Relaxed crystal structures

Sr3SnTe4 (R3m), relaxed in r2SCAN+rVV10:
{"group": "R3m", "cell": {"a": 9.364, "c": 11.529}, "sites": [["Sr", "9b", 0.1663, 0.8337, 0.3333], ["Sn", "3a", 0, 0, 0.0259], ["Te", "9b", 0.8401, 0.1599, 0.161], ["Te", "3a", 0, 0, 0.5009]]}

InGa3Te4 (P3m1), relaxed in r2SCAN+rVV10:
{"group": "P3m1", "cell": {"a": 4.122, "c": 17.241}, "sites": [["Te", "1c", "2/3", "1/3", 0], ["Ga", "1b", "1/3", "2/3", 0.0716], ["Ga", "1b", "1/3", "2/3", 0.2125], ["Te", "1c", "2/3", "1/3", 0.2842], ["Te", "1b", "1/3", "2/3", 0.4885], ["Ga", "1c", "2/3", "1/3", 0.5606], ["In", "1c", "2/3", "1/3", 0.7116], ["Te", "1b", "1/3", "2/3", 0.7976]]}

InGa3Te4 (Pm), relaxed in r2SCAN+rVV10:
{"group": "Pm", "cell": {"a": 17.792, "b": 4.136, "c": 10.648, "beta": 102.64}, "sites": [["In", "1a", 0.068, 0, 0.588], ["In", "1a", 0.9303, 0, 0.407], ["In", "1b", 0.5572, 0.5, 0.58], ["Ga", "1b", 0.4276, 0.5, 0.4095], ["Ga", "1b", 0.139, 0.5, 0.9257], ["Ga", "1b", 0.856, 0.5, 0.071], ["Ga", "1a", 0.6343, 0, 0.9157], ["Ga", "1a", 0.3597, 0, 0.084], ["Ga", "1b", 0.2419, 0.5, 0.8086], ["Ga", "1b", 0.755, 0.5, 0.1916], ["Ga", "1a", 0.735, 0, 0.7943], ["Ga", "1a", 0.2573, 0, 0.2013], ["Te", "1a", 0.0445, 0, 0.8455], ["Te", "1a", 0.9512, 0, 0.1486], ["Te", "1b", 0.5391, 0.5, 0.8408], ["Te", "1b", 0.4529, 0.5, 0.1698], ["Te", "1b", 0.172, 0.5, 0.5612], ["Te", "1b", 0.8273, 0.5, 0.4378], ["Te", "1a", 0.6606, 0, 0.549], ["Te", "1a", 0.3378, 0, 0.4435], ["Te", "1b", 0.1599, 0.5, 0.1805], ["Te", "1b", 0.833, 0.5, 0.8167], ["Te", "1a", 0.6575, 0, 0.1699], ["Te", "1a", 0.3396, 0, 0.8309]]}

GaAl3Te4 (P3m1), relaxed in r2SCAN+rVV10:
{"group": "P3m1", "cell": {"a": 4.08, "c": 17.19}, "sites": [["Te", "1b", "1/3", "2/3", 0], ["Al", "1a", 0, 0, 0.0738], ["Al", "1a", 0, 0, 0.2229], ["Te", "1b", "1/3", "2/3", 0.2964], ["Te", "1c", "2/3", "1/3", 0.5019], ["Ga", "1a", 0, 0, 0.5755], ["Al", "1a", 0, 0, 0.7196], ["Te", "1c", "2/3", "1/3", 0.7926]]}

HgZn3Te4 (P-43m), relaxed in r2SCAN:
{"group": "P-43m", "cell": {"a": 6.227}, "sites": [["Zn", "3c", 0, 0.5, 0.5], ["Hg", "1a", 0, 0, 0], ["Te", "4e", 0.2604, 0.2604, 0.2604]]}

InGa3Te4 (P2/m), relaxed in r2SCAN+rVV10:
{"group": "P2/m", "cell": {"a": 15.938, "b": 4.126, "c": 9.715, "beta": 125.48}, "sites": [["In", "2m", 0.0668, 0, 0.9531], ["Ga", "2n", 0.328, 0.5, 0.1257], ["Ga", "2n", 0.2245, 0.5, 0.8213], ["Ga", "2m", 0.5531, 0, 0.1549], ["Te", "2m", 0.2777, 0, 0.2404], ["Te", "2n", 0.0309, 0.5, 0.7251], ["Te", "2n", 0.5312, 0.5, 0.3086], ["Te", "2m", 0.2407, 0, 0.6636]]}
